Relaxed structures: R3m MoS2(0001) on R3m InSe(0001)

7 cells of MoS2(0001) on 4 of InSe(0001), with [1-540] along [1-210]; the film is strained by −4.3% and −4.3% in the plane and +2.4% along its normal. The learned potential PET-MAD placed the film on the substrate, for up to three pairs of terminations. DFT then relaxed up to 6 Å on each side of the interface, with the rest of the substrate held and the rest of the film rigid, and the same atoms of each slab alone.

The strained slab of R3m MoS2(0001) alone (28 Mo and 56 S atoms), relaxed in r2SCAN+rVV10:
84
Lattice="8.044 0 0 -4.022 6.9663 0 0 0 35.84" pbc="T T F"
S 4.655 0.749 6.91
S -0.516 1.744 6.91
S 2.356 2.739 6.91
S 5.23 3.734 6.91
S 0.059 4.73 6.911
S 2.931 5.725 6.91
S -2.239 6.72 6.91
Mo 0.057 0.083 8.508
Mo 2.93 1.078 8.509
Mo 5.802 2.073 8.509
Mo 0.632 3.068 8.509
Mo 3.504 4.064 8.509
Mo -1.667 5.059 8.509
Mo 1.206 6.054 8.509
S 4.653 0.747 10.106
S -0.518 1.743 10.106
S 2.355 2.738 10.107
S 5.228 3.733 10.107
S 0.057 4.728 10.107
S 2.93 5.724 10.106
S -2.241 6.719 10.107
S 6.377 0.413 13.15
S 1.206 1.408 13.15
S 4.079 2.404 13.15
S -1.093 3.399 13.15
S 1.78 4.394 13.15
S 4.653 5.389 13.15
S -0.518 6.384 13.15
Mo 4.654 0.746 14.747
Mo -0.517 1.741 14.747
Mo 2.356 2.736 14.747
Mo 5.229 3.731 14.747
Mo 0.058 4.726 14.747
Mo 2.93 5.722 14.747
Mo -2.241 6.717 14.747
S 6.378 0.414 16.345
S 1.207 1.409 16.345
S 4.08 2.405 16.345
S -1.092 3.4 16.345
S 1.781 4.395 16.345
S 4.654 5.39 16.345
S -0.517 6.385 16.345
S 0.057 0.081 19.5
S 2.929 1.077 19.5
S 5.802 2.072 19.5
S 0.631 3.067 19.5
S 3.504 4.062 19.5
S -1.667 5.057 19.5
S 1.206 6.053 19.5
Mo 6.378 0.414 21.096
Mo 1.207 1.409 21.096
Mo 4.08 2.404 21.096
Mo -1.092 3.4 21.096
Mo 1.781 4.395 21.096
Mo 4.654 5.39 21.096
Mo -0.517 6.385 21.096
S 0.057 0.082 22.694
S 2.93 1.078 22.694
S 5.803 2.073 22.694
S 0.632 3.068 22.694
S 3.505 4.063 22.694
S -1.666 5.058 22.694
S 1.207 6.053 22.694
S 4.642 0.738 25.734
S -0.529 1.733 25.734
S 2.344 2.728 25.734
S 5.217 3.723 25.734
S 0.046 4.719 25.734
S 2.918 5.714 25.734
S -2.253 6.709 25.734
Mo 0.048 0.073 27.33
Mo 2.921 1.069 27.33
Mo 5.793 2.064 27.33
Mo 0.622 3.059 27.33
Mo 3.495 4.054 27.33
Mo -1.676 5.049 27.33
Mo 1.197 6.045 27.33
S 4.644 0.738 28.93
S -0.527 1.733 28.93
S 2.345 2.728 28.93
S 5.218 3.724 28.93
S 0.047 4.719 28.93
S 2.92 5.714 28.93
S -2.251 6.709 28.93
